Relaxed structures: Pn-3m SiC2N4(110) on F-43m CdTe(110)

1 cell of SiC2N4(110) on 2 of CdTe(110), with [001] along [001]; the film is strained by −1.7% and −1.7% in the plane and +2.7% along its normal. The learned potential PET-MAD placed the film on the substrate, for up to three pairs of terminations. DFT then relaxed up to 6 Å on each side of the interface, with the rest of the substrate held and the rest of the film rigid, and the same atoms of each slab alone.

The interface (16 C, 20 Cd, 32 N, 8 Si and 20 Te atoms), relaxed in r2SCAN+rVV10:
96
Lattice="0 6.5269 0 -9.2304 0 0 0 0 56" pbc="T T F"
Te -4.618 5.041 7.523
Te -0.002 5.041 7.523
Cd -6.927 3.733 8.33
Cd -2.311 3.733 8.33
Cd -4.616 6.459 9.943
Cd -0.001 6.459 9.943
Te -6.926 1.579 10.072
Te -2.31 1.579 10.072
Cd -6.923 3.264 12.334
Cd -2.308 3.264 12.334
Te -4.615 4.895 12.334
Te 0 4.895 12.334
Cd -4.615 0 14.642
Cd 0 0 14.642
Te -6.923 1.632 14.642
Te -2.308 1.632 14.642
Cd -6.923 3.264 16.949
Cd -2.308 3.264 16.949
Te -4.615 4.895 16.949
Te 0 4.895 16.949
Cd -4.615 0 19.257
Cd 0 0 19.257
Te -6.923 1.632 19.257
Te -2.308 1.632 19.257
Cd -6.923 3.264 21.564
Cd -2.308 3.264 21.564
Te -4.615 4.895 21.564
Te 0 4.895 21.564
Cd -4.615 0 23.872
Cd 0 0 23.872
Te -6.923 1.632 23.872
Te -2.308 1.632 23.872
Te -9.149 4.546 25.95
Te -4.707 4.946 26.1
Cd -2.446 3.276 26.263
Cd -6.737 2.978 26.35
Cd -8.682 6.391 27.903
N -3.245 2.806 28.313
Cd -4.621 6.391 28.544
Te -6.797 1.573 28.793
C -3.926 3.455 29.034
Te -1.829 6.307 29.307
N -4.687 4.225 29.691
N -6.99 4.725 31.089
Si -5.383 4.207 31.232
C -7.938 5.339 31.513
Si -1.126 0.232 31.627
N -5.3 2.669 31.948
N -8.905 5.929 31.932
N -0.906 1.863 32.068
N -4.603 5.347 32.253
C -3.456 5.702 32.411
N -2.331 6.09 32.643
C -5.206 2.225 33.075
C -0.662 2.396 33.133
N -5.098 1.767 34.177
N -0.383 2.952 34.159
Si -0.445 3.9 35.546
N -8.329 4.918 35.523
C -2.738 5.623 35.543
N -3.648 6.402 35.53
Si -5.032 0.807 35.553
N -1.823 4.844 35.572
C -7.357 5.614 35.557
N -6.376 6.308 35.594
N -4.948 1.826 36.884
N -0.485 2.907 36.893
C -5.038 2.365 37.954
C -0.442 2.365 37.963
N -0.396 1.81 39.029
N -5.136 2.887 39.029
N -3.714 4.918 40.342
N -8.263 6.402 40.35
Si -0.417 0.807 40.373
Si -5.061 3.9 40.366
N -6.438 4.844 40.392
C -7.353 5.623 40.362
C -2.742 5.614 40.376
N -1.761 6.308 40.414
N -0.333 1.826 41.704
N -5.101 2.907 41.712
C -5.539 2.088 42.446
C -0.708 2.416 42.679
N -6.066 1.257 43.198
N -1.077 3.063 43.626
Si -5.282 0.1 44.097
N -3.648 0.177 44.186
C -2.798 5.898 44.634
N -8.474 4.811 44.726
C -7.369 5.187 44.809
N -6.156 5.493 44.893
Si -0.74 3.926 45.041
N -1.935 5.193 45
N -0.726 3.084 46.4
C -0.322 2.557 47.472
N -9.213 2.038 48.479

The strained slab of Pn-3m SiC2N4(110) alone (16 C, 32 N and 8 Si atoms), relaxed in r2SCAN+rVV10:
56
Lattice="0 6.5269 0 -9.2304 0 0 0 0 32" pbc="T T F"
N -2.584 1.493 6.991
C -3.608 2.177 7.026
N -4.629 2.864 6.983
N -7.239 4.702 7.073
C -8.257 5.393 7.101
N -0.048 6.074 7.055
Si -5.796 3.973 7.747
Si -1.423 0.394 7.767
N -4.82 5.286 8.244
C -3.624 5.482 8.29
N -2.432 5.686 8.385
N -0.697 1.282 8.99
N -6.364 3.101 9.093
C -0.596 2.129 9.841
C -5.753 2.423 9.896
N -5.137 1.756 10.684
N -0.417 2.961 10.685
N -8.35 4.921 12.046
Si -5.054 0.81 12.076
Si -0.467 3.903 12.069
N -1.845 4.847 12.095
C -7.379 5.618 12.08
C -2.759 5.627 12.066
N -6.397 6.311 12.118
N -3.669 6.405 12.053
N -4.97 1.829 13.407
N -0.507 2.91 13.416
C -5.06 2.369 14.477
C -0.463 2.368 14.487
N -0.418 1.813 15.552
N -5.157 2.89 15.553
Si -0.439 0.81 16.896
Si -5.082 3.903 16.889
N -6.46 4.847 16.915
N -3.735 4.921 16.866
C -7.375 5.627 16.886
C -2.764 5.618 16.9
N -1.782 6.311 16.938
N -8.285 6.405 16.873
N -0.355 1.829 18.227
N -5.122 2.91 18.236
C -5.56 2.091 18.969
C -0.729 2.419 19.203
N -6.088 1.26 19.722
N -1.099 3.066 20.15
Si -5.303 0.103 20.62
N -3.669 0.18 20.71
N -8.495 4.814 21.249
C -2.819 5.901 21.157
C -7.391 5.19 21.333
N -6.178 5.496 21.416
N -1.957 5.196 21.523
Si -0.761 3.93 21.564
N -0.748 3.087 22.923
C -0.343 2.56 23.995
N -0.005 2.041 25.002
